Relaxed surfaces of WTe2 (P63/mmc)

Miller indices refer to the conventional cell with roughly a = 3.5 Å, c = 14.6 Å. A slab's termination, or an adsorbate's site, needn't be the most stable one. Unless it was free, the lattice is the bulk crystal's, which may come from another functional.

A (0001) slab (4 Te and 2 W atoms), relaxed in r2SCAN+rVV10:
6
Lattice="3.5431 0 0 -1.7716 3.0684 0 0 0 25.6348" pbc="T T F"
Te 0 2.046 7.37
W 0 0 9.167
Te 0 2.046 10.964
Te 1.772 1.023 14.671
W 0 0 16.468
Te 1.772 1.023 18.265
